Relaxed structures from a DFT study of SiH4 adsorbed on Mo(110)

They can include metastable forms and reference structures, such as a clean host or a free molecule. Learned potentials proposed many of the starting structures, and made any amorphous part.

A slab (H4Mo64Si), relaxed in rev-vdW-DF2 with the first 32 atoms held:
69
Lattice="10.9074 0 0 -3.6358 10.2836 0 0 0 22.5" pbc="T T F"
Mo 0 0 6
Mo 2.727 0 6
Mo 5.454 0 6
Mo 8.181 0 6
Mo -0.909 2.571 6
Mo 1.818 2.571 6
Mo 4.545 2.571 6
Mo 7.272 2.571 6
Mo -1.818 5.142 6
Mo 0.909 5.142 6
Mo 3.636 5.142 6
Mo 6.363 5.142 6
Mo -2.727 7.713 6
Mo 0 7.713 6
Mo 2.727 7.713 6
Mo 5.454 7.713 6
Mo 0.909 1.285 8.226
Mo 3.636 1.285 8.226
Mo 6.363 1.285 8.226
Mo 9.089 1.285 8.226
Mo 0 3.856 8.226
Mo 2.727 3.856 8.226
Mo 5.454 3.856 8.226
Mo 8.181 3.856 8.226
Mo -0.909 6.427 8.226
Mo 1.818 6.427 8.226
Mo 4.545 6.427 8.226
Mo 7.272 6.427 8.226
Mo -1.818 8.998 8.226
Mo 0.909 8.998 8.226
Mo 3.636 8.998 8.226
Mo 6.363 8.998 8.226
Mo 5.476 0.017 10.444
Mo 9.081 5.115 10.445
Mo -0.008 7.718 10.444
Mo 2.745 0.001 10.473
Mo -0.905 2.568 10.456
Mo 1.816 2.571 10.457
Mo 4.542 2.575 10.473
Mo 7.274 2.57 10.472
Mo 0.905 5.147 10.468
Mo 3.63 5.146 10.465
Mo 6.358 5.143 10.472
Mo 2.72 7.715 10.468
Mo 5.453 7.714 10.457
Mo 8.185 7.696 10.472
Mo -3.631 10.28 10.459
Mo 4.549 10.281 10.456
Mo 0.893 1.317 12.619
Mo 3.627 1.307 12.592
Mo 6.371 1.286 12.592
Mo 9.096 1.281 12.597
Mo 0.019 3.832 12.609
Mo 8.182 3.849 12.593
Mo 2.72 3.873 12.611
Mo 5.455 3.855 12.602
Mo -0.899 6.386 12.648
Mo 1.842 6.412 12.633
Mo 4.527 6.428 12.611
Mo 7.249 6.427 12.591
Mo 0.953 9.004 12.649
Mo 3.666 8.989 12.609
Mo 6.328 9.002 12.619
Mo -1.911 9.063 12.648
H -1.307 6.496 14.419
H 0.703 9.379 14.41
Si -0.403 8.002 14.51
H -1.796 8.985 14.511
H -0.266 7.911 15.991

A slab (H4Mo64Si), relaxed in rev-vdW-DF2 with the first 32 atoms held:
69
Lattice="10.9074 0 0 -3.6358 10.2836 0 0 0 22.5" pbc="T T F"
Mo 0 0 6
Mo 2.727 0 6
Mo 5.454 0 6
Mo 8.181 0 6
Mo -0.909 2.571 6
Mo 1.818 2.571 6
Mo 4.545 2.571 6
Mo 7.272 2.571 6
Mo -1.818 5.142 6
Mo 0.909 5.142 6
Mo 3.636 5.142 6
Mo 6.363 5.142 6
Mo -2.727 7.713 6
Mo 0 7.713 6
Mo 2.727 7.713 6
Mo 5.454 7.713 6
Mo 0.909 1.285 8.226
Mo 3.636 1.285 8.226
Mo 6.363 1.285 8.226
Mo 9.089 1.285 8.226
Mo 0 3.856 8.226
Mo 2.727 3.856 8.226
Mo 5.454 3.856 8.226
Mo 8.181 3.856 8.226
Mo -0.909 6.427 8.226
Mo 1.818 6.427 8.226
Mo 4.545 6.427 8.226
Mo 7.272 6.427 8.226
Mo -1.818 8.998 8.226
Mo 0.909 8.998 8.226
Mo 3.636 8.998 8.226
Mo 6.363 8.998 8.226
Mo -0.886 2.588 10.438
Mo 2.718 7.686 10.442
Mo 2.723 0.002 10.459
Mo 8.162 0 10.464
Mo 10.898 0.005 10.471
Mo 1.82 2.568 10.457
Mo 4.548 2.566 10.461
Mo 7.284 2.566 10.47
Mo 0.909 5.138 10.468
Mo 3.639 5.133 10.452
Mo 6.36 5.135 10.455
Mo 9.087 5.143 10.47
Mo -0.003 7.714 10.466
Mo 5.45 7.714 10.468
Mo 8.177 7.713 10.464
Mo 1.813 10.263 10.463
Mo 0.934 1.276 12.613
Mo 3.582 1.293 12.617
Mo 9.137 1.3 12.637
Mo 0.011 3.864 12.592
Mo 2.743 3.869 12.589
Mo 5.446 3.882 12.626
Mo 8.183 3.873 12.588
Mo -0.893 6.423 12.611
Mo 4.573 6.401 12.612
Mo 7.294 6.424 12.604
Mo 1.808 6.46 12.594
Mo -1.835 8.994 12.609
Mo 0.903 9.006 12.603
Mo 3.635 8.994 12.648
Mo 6.407 8.966 12.647
Mo 6.267 1.363 12.664
H 4.876 8.031 13.725
Si 7.663 0.356 14.518
H 8.99 1.386 14.492
H 6.429 1.53 14.515
H 7.7 0.139 15.996
